Relaxed structures: P-6m2 MoP(10-10) on P-1 HfZrO4(001) [baddeleyite (001)]

5 cells of MoP(10-10) on 2 of HfZrO4(001), with [2-42-3] along [1-10]; the film is strained by +2.4% and +1.2% in the plane and −1.1% along its normal. The learned potential PET-MAD placed the film on the substrate, for up to three pairs of terminations. DFT then relaxed up to 6 Å on each side of the interface, with the rest of the substrate held and the rest of the film rigid, and the same atoms of each slab alone.

The interface (16 Hf, 25 Mo, 64 O, 25 P and 16 Zr atoms), relaxed in r2SCAN+rVV10:
146
Lattice="-5.1058 5.1936 0 -5.1307 -5.1936 0 0 0 48" pbc="T T F"
O -7.01 -1.061 7.107
O -1.892 -1.061 7.107
O -4.662 -3.581 7.427
O -4.649 1.612 7.427
Hf -3.125 -2.327 8.031
Hf -3.113 2.866 8.031
Zr -5.858 0.219 8.235
Zr -0.74 0.219 8.235
O -4.362 -1.016 8.771
O -4.349 4.178 8.771
O -7.433 1.336 9.167
O -2.315 1.336 9.167
O -7.093 -1.351 9.689
O -1.974 -1.351 9.689
O -5.138 -4.221 10.206
O -5.126 0.973 10.206
Zr -8.574 -0.189 10.6
Zr -3.456 -0.189 10.6
Hf -6.318 -2.779 10.983
Hf -6.305 2.415 10.983
O -4.654 -1.647 11.347
O -4.642 3.546 11.347
O -7.881 1.329 11.933
O -2.763 1.329 11.933
O -7.433 -1.22 12.25
O -2.314 -1.22 12.25
O -5.581 -3.424 12.921
O -5.569 1.769 12.921
Hf -3.854 -2.354 13.198
Hf -3.841 2.839 13.198
Zr -6.75 0.25 13.626
Zr -1.632 0.25 13.626
O -5.022 -0.838 13.902
O -5.01 4.355 13.902
O -8.329 1.379 14.614
O -3.211 1.379 14.614
O -7.831 -1.323 14.83
O -2.713 -1.323 14.83
O -6.02 0.894 15.542
O -0.902 0.894 15.542
Zr -9.411 -0.194 15.817
Zr -4.292 -0.194 15.817
Hf -7.201 -2.783 16.245
Hf -7.189 2.41 16.245
O -5.474 -1.713 16.522
O -5.461 3.48 16.522
O -8.753 1.296 17.226
O -3.635 1.296 17.226
O -8.27 -1.251 17.442
O -3.152 -1.251 17.442
O -6.444 -3.435 18.145
O -6.431 1.758 18.145
Hf -4.716 -2.366 18.422
Hf -4.704 2.828 18.422
Zr -7.612 0.239 18.85
Zr -2.494 0.239 18.85
O -5.885 -0.85 19.125
O -5.872 4.344 19.125
O -4.086 -3.826 19.838
O -4.074 1.368 19.838
O -8.694 -1.334 20.054
O -3.575 -1.334 20.054
O -6.883 0.883 20.766
O -1.764 0.883 20.766
Zr -5.155 -0.206 21.041
Zr -5.142 4.988 21.041
Hf -2.945 -2.794 21.469
Hf -2.933 2.399 21.469
O -6.336 -1.725 21.746
O -6.324 3.469 21.746
O -4.506 -3.906 22.433
O -4.5 1.288 22.456
O -4.009 -1.255 22.68
O -3.998 3.934 22.662
O -7.34 1.843 23.434
O -2.22 1.85 23.413
Hf -5.596 -2.343 23.672
Hf -5.577 2.829 23.669
Zr -8.463 0.217 24.015
Zr -3.329 0.237 24.053
O -6.612 -0.664 24.209
O -1.48 -0.68 24.186
O -4.867 -3.813 25.016
O -4.872 1.399 25.094
O -4.383 -1.295 25.346
O -4.342 3.868 25.312
O -2.531 0.816 25.945
O -7.778 0.742 26.027
Zr -0.871 -0.26 26.224
Zr -6.018 -0.182 26.255
Hf -3.628 -2.804 26.528
O -6.919 -1.919 26.502
O -6.959 3.246 26.468
Hf -3.543 2.433 26.594
O -5.303 -3.84 27.55
O -4.507 0.733 27.589
P -4.846 3.649 28.835
P -6.887 -0.524 29.039
P -5.867 -3.662 29.076
P -2.905 -2.599 29.088
P -3.897 0.527 29.099
Mo -1.823 -0.519 30.005
Mo -8.933 0.467 30.047
Mo -5.938 1.61 30.035
Mo -2.819 2.582 29.972
Mo -4.894 -1.554 30.068
P -0.291 -0.014 31.84
P -4.353 2.088 31.83
P -6.423 -2.08 31.863
P -3.349 -1.037 31.869
P -7.432 1.037 31.857
Mo -8.47 -1.028 32.746
Mo -2.321 1.038 32.745
Mo -6.405 3.098 32.745
Mo -4.373 -3.132 32.761
Mo -5.398 0.014 32.764
P -5.914 -3.637 34.6
P -2.841 -2.598 34.6
P -6.931 -0.52 34.6
P -3.857 0.518 34.6
P -4.873 3.634 34.6
Mo -4.885 -1.559 35.514
Mo -1.812 -0.52 35.514
Mo -8.975 0.519 35.514
Mo -5.901 1.557 35.514
Mo -2.828 2.596 35.514
P -6.425 -2.079 37.371
P -3.352 -1.04 37.371
P -0.278 -0.002 37.371
P -7.441 1.037 37.371
P -4.368 2.076 37.371
Mo -4.378 -3.118 38.273
Mo -8.467 -1.041 38.273
Mo -5.394 -0.002 38.273
Mo -2.32 1.036 38.273
Mo -6.41 3.114 38.273
P -5.913 -3.641 40.179
P -2.84 -2.602 40.179
P -6.929 -0.525 40.179
P -3.856 0.514 40.179
P -4.872 3.63 40.179
Mo -4.885 -1.562 40.827
Mo -1.811 -0.524 40.827
Mo -8.974 0.515 40.827
Mo -5.901 1.554 40.827
Mo -2.827 2.593 40.827

The strained slab of P-6m2 MoP(10-10) alone (25 Mo and 25 P atoms), relaxed in r2SCAN+rVV10:
50
Lattice="-5.1058 5.1936 0 -5.1307 -5.1936 0 0 0 25.6" pbc="T T F"
P -5.91 -3.619 6.963
P -2.838 -2.587 6.958
P -6.93 -0.511 6.958
P -3.853 0.531 6.959
P -4.871 3.643 6.963
Mo -4.883 -1.549 7.955
Mo -1.812 -0.508 7.955
Mo -8.971 0.528 7.955
Mo -5.9 1.568 7.955
Mo -2.826 2.607 7.957
P -6.419 -2.067 9.757
P -3.346 -1.029 9.756
P -0.274 0.01 9.757
P -7.436 1.049 9.756
P -4.364 2.087 9.756
Mo -4.375 -3.106 10.658
Mo -8.464 -1.029 10.658
Mo -5.391 0.01 10.658
Mo -2.318 1.049 10.658
Mo -6.408 3.126 10.658
P -5.912 -3.626 12.504
P -2.839 -2.587 12.504
P -6.928 -0.51 12.504
P -3.855 0.529 12.504
P -4.871 3.645 12.504
Mo -4.883 -1.548 13.418
Mo -1.809 -0.509 13.418
Mo -8.972 0.53 13.418
Mo -5.899 1.569 13.418
Mo -2.825 2.607 13.418
P -6.423 -2.068 15.275
P -3.349 -1.029 15.275
P -0.276 0.009 15.275
P -7.439 1.048 15.275
P -4.365 2.087 15.275
Mo -4.375 -3.107 16.177
Mo -8.465 -1.03 16.177
Mo -5.391 0.009 16.177
Mo -2.318 1.047 16.177
Mo -6.408 3.125 16.177
P -5.911 -3.63 18.083
P -2.838 -2.591 18.083
P -6.927 -0.513 18.083
P -3.854 0.525 18.083
P -4.87 3.641 18.083
Mo -4.882 -1.551 18.73
Mo -1.809 -0.513 18.73
Mo -8.972 0.526 18.73
Mo -5.898 1.565 18.73
Mo -2.825 2.604 18.73

The interface (16 Hf, 25 Mo, 64 O, 25 P and 16 Zr atoms), relaxed in r2SCAN+rVV10:
146
Lattice="-5.1058 5.1936 0 -5.1307 -5.1936 0 0 0 48" pbc="T T F"
O -7.438 -1.474 7.107
O -2.32 -1.474 7.107
O -5.143 -4.119 7.45
O -5.13 1.075 7.45
Zr -8.68 -0.184 8.003
Zr -3.561 -0.184 8.003
Hf -6.309 -2.714 8.284
Hf -6.297 2.479 8.284
O -4.774 -1.516 8.766
O -4.761 3.677 8.766
O -7.875 1.356 9.173
O -2.757 1.356 9.173
O -7.499 -1.195 9.677
O -2.381 -1.195 9.677
O -5.559 -3.468 10.214
O -5.547 1.725 10.214
Hf -3.865 -2.338 10.589
Hf -3.852 2.856 10.589
Zr -6.73 0.26 10.97
Zr -1.612 0.26 10.97
O -5.064 -0.885 11.334
O -5.051 4.308 11.334
O -8.319 1.36 11.93
O -3.2 1.36 11.93
O -7.856 -1.332 12.239
O -2.737 -1.332 12.239
O -6.02 0.894 12.925
O -0.902 0.894 12.925
Zr -9.411 -0.194 13.2
Zr -4.292 -0.194 13.2
Hf -7.201 -2.783 13.628
Hf -7.189 2.41 13.628
O -5.474 -1.713 13.905
O -5.461 3.48 13.905
O -8.753 1.296 14.609
O -3.635 1.296 14.609
O -8.27 -1.251 14.825
O -3.152 -1.251 14.825
O -6.444 -3.435 15.528
O -6.431 1.758 15.528
Hf -4.716 -2.366 15.806
Hf -4.704 2.828 15.806
Zr -7.612 0.239 16.233
Zr -2.494 0.239 16.233
O -5.885 -0.85 16.509
O -5.872 4.344 16.509
O -4.086 -3.826 17.221
O -4.074 1.368 17.221
O -8.694 -1.334 17.437
O -3.575 -1.334 17.437
O -6.883 0.883 18.149
O -1.764 0.883 18.149
Zr -5.155 -0.206 18.424
Zr -5.142 4.988 18.424
Hf -2.945 -2.794 18.852
Hf -2.933 2.399 18.852
O -6.336 -1.725 19.129
O -6.324 3.469 19.129
O -4.51 -3.909 19.833
O -4.497 1.284 19.833
O -4.014 -1.262 20.049
O -4.002 3.932 20.049
O -7.294 1.747 20.752
O -2.175 1.747 20.752
Hf -5.579 -2.377 21.029
Hf -5.566 2.817 21.029
Zr -8.475 0.228 21.457
Zr -3.357 0.228 21.457
O -6.747 -0.861 21.733
O -1.629 -0.861 21.733
O -4.937 -3.838 22.437
O -4.942 1.35 22.435
O -4.43 -1.34 22.676
O -4.431 3.85 22.676
O -7.773 0.784 23.414
O -2.671 0.794 23.412
Zr -6.012 -0.223 23.665
Zr -0.926 -0.248 23.687
Hf -3.773 -2.812 24.046
Hf -3.817 2.38 24.032
O -7.081 -1.897 24.182
O -1.965 -1.888 24.241
O -5.303 -3.968 25.041
O -5.313 1.244 25.041
O -4.807 -1.295 25.357
O -4.801 3.882 25.361
O -3.015 1.817 25.938
O -8.128 1.78 25.968
Hf -6.441 -2.396 26.111
Hf -6.445 2.785 26.326
O -7.361 -0.714 26.569
O -2.234 -0.66 26.622
Zr -9.124 0.157 26.592
Zr -4.036 0.27 26.624
O -5.388 -3.54 27.587
O -5.339 1.609 27.664
P -4.264 3.864 28.978
P -6.361 -0.464 29.137
P -7.468 2.736 29.057
P -5.347 -3.533 29.212
P -3.204 0.625 29.168
Mo -5.336 1.706 29.997
Mo -7.394 -2.453 30.108
Mo -4.328 -1.406 30.122
Mo -1.218 -0.46 30.124
Mo -8.382 0.637 30.088
P -5.857 -1.96 31.943
P -2.78 -0.921 31.93
P -9.929 0.126 31.927
P -6.846 1.181 31.871
P -3.803 2.207 31.872
Mo -3.8 -2.991 32.817
Mo -7.896 -0.908 32.818
Mo -4.821 0.136 32.804
Mo -1.746 1.155 32.815
Mo -5.839 3.237 32.802
P -5.342 -3.508 34.659
P -6.358 -0.392 34.659
P -3.285 0.647 34.659
P -7.375 2.724 34.659
P -4.301 3.763 34.659
Mo -7.386 -2.469 35.572
Mo -4.313 -1.43 35.572
Mo -1.239 -0.391 35.572
Mo -8.402 0.647 35.572
Mo -5.329 1.686 35.572
P -5.853 -1.951 37.43
P -2.779 -0.912 37.43
P -9.943 0.127 37.43
P -6.869 1.166 37.43
P -3.796 2.204 37.43
Mo -3.805 -2.99 38.331
Mo -7.895 -0.913 38.331
Mo -4.821 0.126 38.331
Mo -1.748 1.165 38.331
Mo -5.838 3.242 38.331
P -5.341 -3.512 40.237
P -6.357 -0.396 40.237
P -3.284 0.643 40.237
P -7.373 2.72 40.237
P -4.3 3.759 40.237
Mo -7.386 -2.472 40.885
Mo -4.312 -1.434 40.885
Mo -1.239 -0.395 40.885
Mo -8.402 0.644 40.885
Mo -5.328 1.682 40.885
